Relaxed structures: P63/mmc Hf3Al3C5(0001) on P63/mmc Tl(10-10)

10 cells of Hf3Al3C5(0001) on 5 of Tl(10-10), with [14-50] along [2-423]; the film is strained by +2.6% and −0.7% in the plane and −0.4% along its normal. The learned potential PET-MAD placed the film on the substrate, for up to three pairs of terminations. DFT then relaxed up to 6 Å on each side of the interface, with the rest of the substrate held and the rest of the film rigid, and the same atoms of each slab alone.

The interface (30 Al, 50 C, 30 Hf and 40 Tl atoms), relaxed in r2SCAN+rVV10:
150
Lattice="-6.9977 5.5329 0 -3.4989 -11.0657 0 0 0 38.4" pbc="T T F"
Tl -5.261 -6.913 7.199
Tl -8.76 -1.381 7.199
Tl -5.261 -1.381 7.199
Tl -1.762 -1.381 7.199
Tl -5.261 4.152 7.199
Tl -3.52 -9.68 8.14
Tl -7.019 -4.147 8.14
Tl -3.52 -4.147 8.14
Tl -7.019 1.386 8.14
Tl -3.52 1.386 8.14
Tl -7.007 -6.915 10.213
Tl -3.508 -6.915 10.213
Tl -7.007 -1.382 10.213
Tl -3.508 -1.382 10.213
Tl -7.007 4.151 10.213
Tl -8.761 -4.146 11.167
Tl -5.262 -4.146 11.167
Tl -1.763 -4.146 11.167
Tl -5.262 1.386 11.167
Tl -1.763 1.386 11.167
Tl -5.099 -1.385 13.232
Tl -8.713 -6.931 13.251
Tl -5.1 -6.85 13.296
Tl -8.628 -1.421 13.3
Tl -1.635 -1.362 13.278
Tl -6.942 -4.197 13.947
Tl -3.466 -9.643 14.049
Tl -3.351 -4.128 14.042
Tl -6.914 1.323 14.074
Tl -3.381 1.454 14.078
Tl -6.845 -7.034 16.361
Tl -6.924 -1.381 16.365
Tl -3.39 -1.441 16.402
Tl -3.419 -6.95 16.451
Tl -6.737 4.124 16.481
Tl -8.594 -4.154 16.605
Tl -5.174 -4.224 16.564
Tl -5.15 1.274 16.833
Tl -1.629 -4.1 16.91
Tl -1.608 1.255 16.889
Al -4.609 -7.977 19.237
Al -7.753 -6.845 19.234
Al -2.864 -2.412 19.249
Al -6 -1.316 19.24
Al -0.423 -0.203 19.245
Al -2.153 -5.757 19.253
Al -5.301 -4.64 19.273
Al -8.461 -3.538 19.276
Al -3.544 0.897 19.267
Al -6.699 2.01 19.267
C -6.48 -8.319 20.037
C -4.022 -6.121 20.014
C -7.17 -5.009 20.033
C -4.725 -2.783 20.033
C -7.87 -1.686 20.012
C -2.279 -0.583 20.043
C -5.423 0.525 20.043
C -6.125 3.854 20.011
C -3.328 -9.436 20.06
C -1.574 -3.895 20.054
Hf -2.726 -7.602 21.517
Hf -5.871 -6.495 21.513
Hf -9.02 -5.383 21.516
Hf -3.416 -4.275 21.518
Hf -6.566 -3.17 21.515
Hf -0.975 -2.062 21.519
Hf -4.121 -0.96 21.524
Hf -7.268 0.147 21.522
Hf -1.666 1.256 21.53
Hf -4.815 2.365 21.522
C -4.595 -7.963 22.767
C -7.745 -6.856 22.767
C -2.15 -5.749 22.766
C -5.296 -4.645 22.764
C -8.443 -3.538 22.765
C -2.845 -2.429 22.771
C -5.999 -1.323 22.768
C -0.4 -0.217 22.77
C -3.549 0.889 22.769
C -6.693 1.996 22.767
Hf -3.31 -9.438 24.131
Hf -6.46 -8.33 24.131
Hf -4.012 -6.115 24.124
Hf -7.161 -5.01 24.124
Hf -1.564 -3.905 24.128
Hf -4.712 -2.799 24.127
Hf -7.861 -1.693 24.125
Hf -2.263 -0.587 24.129
Hf -5.414 0.521 24.128
Hf -6.111 3.84 24.126
C -2.727 -7.599 25.458
C -5.876 -6.493 25.458
C -9.025 -5.386 25.458
C -3.427 -4.28 25.458
C -6.576 -3.173 25.458
C -0.978 -2.067 25.458
C -4.127 -0.96 25.458
C -7.276 0.147 25.458
C -1.678 1.253 25.458
C -4.827 2.36 25.458
Hf -4.602 -7.965 26.745
Hf -7.751 -6.859 26.745
Hf -2.153 -5.752 26.745
Hf -5.302 -4.646 26.745
Hf -8.451 -3.539 26.745
Hf -2.853 -2.432 26.745
Hf -6.002 -1.326 26.745
Hf -0.404 -0.219 26.745
Hf -3.553 0.887 26.745
Hf -6.702 1.994 26.745
C -3.307 -9.444 28.126
C -6.456 -8.338 28.126
C -4.007 -6.125 28.126
C -7.156 -5.018 28.126
C -1.558 -3.911 28.126
C -4.706 -2.805 28.126
C -7.855 -1.698 28.126
C -2.257 -0.592 28.126
C -5.406 0.515 28.126
C -6.106 3.835 28.126
Al -2.724 -7.599 29.027
Al -5.873 -6.492 29.027
Al -9.022 -5.386 29.027
Al -3.424 -4.279 29.027
Al -6.573 -3.173 29.027
Al -0.975 -2.066 29.027
Al -4.124 -0.959 29.027
Al -7.273 0.147 29.027
Al -1.675 1.254 29.027
Al -4.824 2.36 29.027
C -2.733 -7.6 30.988
C -5.882 -6.493 30.988
C -9.031 -5.386 30.988
C -3.433 -4.28 30.988
C -6.582 -3.173 30.988
C -0.984 -2.067 30.988
C -4.132 -0.96 30.988
C -7.281 0.146 30.988
C -1.683 1.253 30.988
C -4.832 2.36 30.988
Al -3.291 -9.448 31.195
Al -6.44 -8.341 31.195
Al -3.991 -6.128 31.195
Al -7.14 -5.022 31.195
Al -1.541 -3.915 31.195
Al -4.69 -2.809 31.195
Al -7.839 -1.702 31.195
Al -2.241 -0.595 31.195
Al -5.39 0.511 31.195
Al -6.09 3.831 31.195

The strained slab of P63/mmc Hf3Al3C5(0001) alone (30 Al, 50 C and 30 Hf atoms), relaxed in r2SCAN+rVV10:
110
Lattice="-6.9977 5.5329 0 -3.4989 -11.0657 0 0 0 25.6" pbc="T T F"
Al -4.602 -7.951 6.849
Al -2.154 -5.738 6.85
Al -7.75 -6.845 6.851
Al -5.301 -4.632 6.85
Al -8.451 -3.525 6.852
Al -2.852 -2.419 6.851
Al -6.001 -1.312 6.851
Al -0.403 -0.205 6.851
Al -3.552 0.901 6.851
Al -6.701 2.008 6.852
C -3.332 -9.423 7.44
C -6.48 -8.317 7.442
C -4.031 -6.104 7.445
C -7.18 -4.997 7.439
C -1.582 -3.89 7.44
C -4.731 -2.784 7.441
C -7.88 -1.677 7.44
C -2.282 -0.571 7.441
C -5.431 0.536 7.44
C -6.13 3.856 7.44
Hf -2.712 -7.596 9.076
Hf -5.859 -6.49 9.076
Hf -9.009 -5.383 9.076
Hf -3.411 -4.277 9.076
Hf -6.56 -3.17 9.076
Hf -0.962 -2.063 9.076
Hf -4.11 -0.957 9.076
Hf -7.26 0.15 9.076
Hf -1.662 1.257 9.076
Hf -4.81 2.363 9.076
C -4.592 -7.957 10.263
C -7.741 -6.85 10.263
C -2.142 -5.744 10.263
C -5.292 -4.637 10.263
C -8.44 -3.531 10.263
C -2.842 -2.424 10.263
C -5.991 -1.317 10.262
C -0.393 -0.211 10.263
C -3.542 0.896 10.263
C -6.691 2.002 10.262
Hf -3.307 -9.432 11.64
Hf -6.456 -8.326 11.64
Hf -4.007 -6.113 11.64
Hf -7.156 -5.006 11.64
Hf -1.558 -3.899 11.64
Hf -4.707 -2.793 11.64
Hf -7.856 -1.686 11.64
Hf -2.258 -0.579 11.64
Hf -5.407 0.527 11.64
Hf -6.106 3.847 11.641
C -2.727 -7.59 12.963
C -5.876 -6.483 12.963
C -9.025 -5.376 12.963
C -3.427 -4.27 12.963
C -6.576 -3.163 12.963
C -0.978 -2.057 12.963
C -4.127 -0.95 12.963
C -7.276 0.156 12.963
C -1.678 1.263 12.963
C -4.827 2.369 12.963
Hf -4.602 -7.955 14.25
Hf -7.751 -6.849 14.25
Hf -2.153 -5.742 14.25
Hf -5.302 -4.636 14.25
Hf -8.451 -3.529 14.25
Hf -2.853 -2.423 14.25
Hf -6.002 -1.316 14.25
Hf -0.404 -0.209 14.25
Hf -3.553 0.897 14.25
Hf -6.702 2.004 14.25
C -3.307 -9.434 15.631
C -6.456 -8.328 15.631
C -4.007 -6.115 15.631
C -7.156 -5.008 15.631
C -1.558 -3.902 15.631
C -4.706 -2.795 15.631
C -7.855 -1.688 15.631
C -2.257 -0.582 15.631
C -5.406 0.525 15.631
C -6.106 3.844 15.631
Al -2.724 -7.589 16.532
Al -5.873 -6.482 16.532
Al -9.022 -5.376 16.532
Al -3.424 -4.269 16.532
Al -6.573 -3.163 16.532
Al -0.975 -2.056 16.532
Al -4.124 -0.95 16.532
Al -7.273 0.157 16.532
Al -1.675 1.264 16.532
Al -4.824 2.37 16.532
C -2.733 -7.59 18.493
C -5.882 -6.483 18.493
C -9.031 -5.377 18.493
C -3.433 -4.27 18.493
C -6.582 -3.163 18.493
C -0.984 -2.057 18.493
C -4.132 -0.95 18.493
C -7.281 0.156 18.493
C -1.683 1.263 18.493
C -4.832 2.369 18.493
Al -3.291 -9.438 18.701
Al -6.44 -8.331 18.701
Al -3.991 -6.118 18.701
Al -7.14 -5.012 18.701
Al -1.541 -3.905 18.701
Al -4.69 -2.799 18.701
Al -7.839 -1.692 18.701
Al -2.241 -0.585 18.701
Al -5.39 0.521 18.701
Al -6.09 3.841 18.701

The interface (30 Al, 50 C, 30 Hf and 40 Tl atoms), relaxed in r2SCAN+rVV10:
150
Lattice="-6.9977 5.5329 0 -3.4989 -11.0657 0 0 0 38.4" pbc="T T F"
Tl -5.261 -6.913 7.121
Tl -8.76 -1.381 7.121
Tl -5.261 -1.381 7.121
Tl -1.762 -1.381 7.121
Tl -5.261 4.152 7.121
Tl -3.52 -9.68 8.063
Tl -7.019 -4.147 8.063
Tl -3.52 -4.147 8.063
Tl -7.019 1.386 8.063
Tl -3.52 1.386 8.063
Tl -7.007 -6.915 10.135
Tl -3.508 -6.915 10.135
Tl -7.007 -1.382 10.135
Tl -3.508 -1.382 10.135
Tl -7.007 4.151 10.135
Tl -8.761 -4.146 11.09
Tl -5.262 -4.146 11.09
Tl -1.763 -4.146 11.09
Tl -5.262 1.386 11.09
Tl -1.763 1.386 11.09
Tl -1.809 -1.386 13.136
Tl -5.362 -1.324 13.137
Tl -5.241 -6.926 13.172
Tl -8.831 -1.288 13.183
Tl -5.193 4.106 13.174
Tl -3.472 -9.749 13.955
Tl -7.058 -4.099 13.965
Tl -3.613 -4.053 13.97
Tl -3.48 1.339 14.001
Tl -7.048 1.474 14.059
Tl -5.241 -6.613 16.644
Tl -9.116 -2.192 16.681
Tl -3.468 -1.125 16.672
Tl -8.39 -5.52 16.782
Tl -6.519 -0.121 16.818
Tl -7.423 3.448 16.783
Tl -4.667 -9.891 16.897
Tl -2.629 -4.485 16.911
Tl -5.873 -3.316 16.87
Tl -4.353 2.331 16.888
Al -5.751 -8.451 19.514
Al -3.306 -6.26 19.489
Al -6.448 -5.15 19.487
Al -9.594 -4.031 19.495
Al -3.995 -2.924 19.523
Al -7.155 -1.826 19.516
Al -1.556 -0.718 19.505
Al -4.693 0.385 19.493
Al -7.837 1.499 19.517
Al -5.405 3.719 19.523
C -4.491 -9.93 19.577
C -5.192 -6.611 19.574
C -8.34 -5.501 19.576
C -2.737 -4.405 19.575
C -5.89 -3.297 19.575
C -9.041 -2.187 19.574
C -3.44 -1.08 19.573
C -6.585 0.023 19.573
C -4.145 2.24 19.577
C -7.292 3.349 19.578
Al -4.482 -9.933 21.576
Al -5.183 -6.609 21.569
Al -8.33 -5.5 21.573
Al -2.732 -4.411 21.576
Al -5.884 -3.302 21.576
Al -9.036 -2.189 21.57
Al -3.433 -1.077 21.571
Al -6.576 0.023 21.573
Al -4.136 2.236 21.576
Al -7.286 3.349 21.575
C -5.764 -8.458 22.369
C -3.315 -6.247 22.377
C -6.465 -5.139 22.38
C -9.614 -4.031 22.377
C -4.012 -2.929 22.364
C -7.163 -1.821 22.367
C -1.565 -0.711 22.373
C -4.714 0.394 22.376
C -7.862 1.498 22.366
C -5.414 3.715 22.366
Hf -3.911 -8.083 23.841
Hf -7.06 -6.976 23.84
Hf -4.612 -4.766 23.844
Hf -7.761 -3.658 23.843
Hf -2.163 -2.551 23.841
Hf -5.311 -1.444 23.842
Hf -8.46 -0.339 23.843
Hf -2.863 0.769 23.843
Hf -6.011 1.875 23.843
Hf -6.711 5.197 23.843
C -4.488 -9.929 25.083
C -5.187 -6.609 25.083
C -8.336 -5.503 25.083
C -2.738 -4.396 25.083
C -5.887 -3.289 25.083
C -9.036 -2.183 25.083
C -3.438 -1.076 25.083
C -6.587 0.03 25.083
C -4.138 2.243 25.083
C -7.287 3.35 25.083
Hf -5.767 -8.455 26.435
Hf -3.318 -6.242 26.435
Hf -6.467 -5.135 26.435
Hf -9.616 -4.029 26.435
Hf -4.018 -2.922 26.435
Hf -7.167 -1.816 26.435
Hf -1.569 -0.709 26.435
Hf -4.718 0.397 26.435
Hf -7.867 1.504 26.435
Hf -5.418 3.717 26.435
C -3.901 -8.086 27.798
C -7.05 -6.979 27.798
C -4.601 -4.766 27.798
C -7.75 -3.659 27.798
C -2.152 -2.553 27.798
C -5.301 -1.446 27.798
C -8.45 -0.34 27.798
C -2.851 0.767 27.798
C -6 1.873 27.798
C -6.7 5.193 27.798
Hf -4.471 -9.933 28.977
Hf -5.17 -6.613 28.977
Hf -8.319 -5.506 28.977
Hf -2.721 -4.4 28.977
Hf -5.87 -3.293 28.977
Hf -9.019 -2.187 28.977
Hf -3.421 -1.08 28.977
Hf -6.57 0.026 28.977
Hf -4.121 2.24 28.977
Hf -7.27 3.346 28.977
C -5.78 -8.445 30.689
C -3.331 -6.232 30.689
C -6.48 -5.125 30.689
C -9.629 -4.019 30.689
C -4.031 -2.912 30.689
C -7.18 -1.806 30.689
C -1.581 -0.699 30.689
C -4.73 0.408 30.689
C -7.879 1.514 30.689
C -5.43 3.727 30.689
Al -3.899 -8.079 31.166
Al -7.048 -6.972 31.166
Al -4.599 -4.759 31.166
Al -7.748 -3.653 31.166
Al -2.149 -2.546 31.166
Al -5.298 -1.44 31.166
Al -8.447 -0.333 31.166
Al -2.849 0.774 31.166
Al -5.998 1.88 31.166
Al -6.698 5.2 31.166

The strained slab of P63/mmc Hf3Al3C5(0001) alone (30 Al, 50 C and 30 Hf atoms), relaxed in r2SCAN+rVV10:
110
Lattice="-6.9977 5.5329 0 -3.4989 -11.0657 0 0 0 25.6" pbc="T T F"
Al -5.691 -8.455 6.891
Al -3.241 -6.242 6.891
Al -6.391 -5.136 6.891
Al -9.539 -4.029 6.891
Al -3.941 -2.923 6.891
Al -7.09 -1.816 6.891
Al -1.492 -0.71 6.891
Al -4.641 0.397 6.891
Al -7.79 1.504 6.891
Al -5.34 3.717 6.891
C -4.441 -9.923 7.093
C -5.141 -6.603 7.093
C -8.29 -5.496 7.093
C -2.692 -4.39 7.093
C -5.841 -3.284 7.093
C -8.989 -2.177 7.093
C -3.391 -1.071 7.093
C -6.54 0.036 7.093
C -4.091 2.249 7.093
C -7.24 3.356 7.093
Al -4.427 -9.926 9.057
Al -5.127 -6.606 9.057
Al -8.275 -5.499 9.057
Al -2.677 -4.393 9.057
Al -5.826 -3.286 9.057
Al -8.975 -2.18 9.057
Al -3.377 -1.073 9.057
Al -6.526 0.034 9.057
Al -4.077 2.247 9.057
Al -7.226 3.353 9.057
C -5.714 -8.448 9.952
C -3.265 -6.235 9.951
C -6.414 -5.128 9.952
C -9.563 -4.022 9.951
C -3.965 -2.915 9.952
C -7.114 -1.809 9.952
C -1.516 -0.702 9.952
C -4.665 0.404 9.952
C -7.814 1.511 9.952
C -5.364 3.724 9.952
Hf -3.856 -8.076 11.342
Hf -7.005 -6.969 11.342
Hf -4.556 -4.756 11.342
Hf -7.704 -3.649 11.342
Hf -2.106 -2.543 11.342
Hf -5.255 -1.436 11.342
Hf -8.404 -0.33 11.342
Hf -2.806 0.777 11.342
Hf -5.955 1.884 11.342
Hf -6.655 5.203 11.342
C -4.433 -9.921 12.625
C -5.133 -6.601 12.625
C -8.282 -5.494 12.625
C -2.683 -4.388 12.625
C -5.832 -3.281 12.625
C -8.981 -2.175 12.625
C -3.383 -1.068 12.625
C -6.532 0.039 12.625
C -4.083 2.252 12.625
C -7.232 3.358 12.625
Hf -5.713 -8.447 13.977
Hf -3.263 -6.234 13.977
Hf -6.412 -5.127 13.977
Hf -9.561 -4.02 13.977
Hf -3.963 -2.914 13.977
Hf -7.112 -1.807 13.977
Hf -1.514 -0.701 13.977
Hf -4.663 0.406 13.977
Hf -7.812 1.512 13.977
Hf -5.363 3.725 13.977
C -3.846 -8.077 15.34
C -6.995 -6.971 15.34
C -4.546 -4.758 15.34
C -7.695 -3.651 15.34
C -2.097 -2.545 15.34
C -5.246 -1.438 15.34
C -8.395 -0.331 15.34
C -2.796 0.775 15.34
C -5.946 1.882 15.34
C -6.645 5.201 15.34
Hf -4.416 -9.924 16.519
Hf -5.116 -6.605 16.519
Hf -8.265 -5.498 16.519
Hf -2.666 -4.392 16.519
Hf -5.815 -3.285 16.519
Hf -8.964 -2.178 16.519
Hf -3.366 -1.072 16.519
Hf -6.515 0.035 16.519
Hf -4.066 2.248 16.519
Hf -7.215 3.354 16.519
C -5.725 -8.437 18.231
C -3.276 -6.224 18.231
C -6.425 -5.117 18.231
C -9.574 -4.01 18.231
C -3.976 -2.904 18.231
C -7.125 -1.797 18.231
C -1.527 -0.691 18.231
C -4.676 0.416 18.231
C -7.825 1.522 18.231
C -5.375 3.736 18.231
Al -3.844 -8.071 18.708
Al -6.993 -6.964 18.708
Al -4.544 -4.751 18.708
Al -7.693 -3.644 18.708
Al -2.095 -2.538 18.708
Al -5.244 -1.431 18.708
Al -8.393 -0.325 18.708
Al -2.794 0.782 18.708
Al -5.943 1.888 18.708
Al -6.643 5.208 18.708
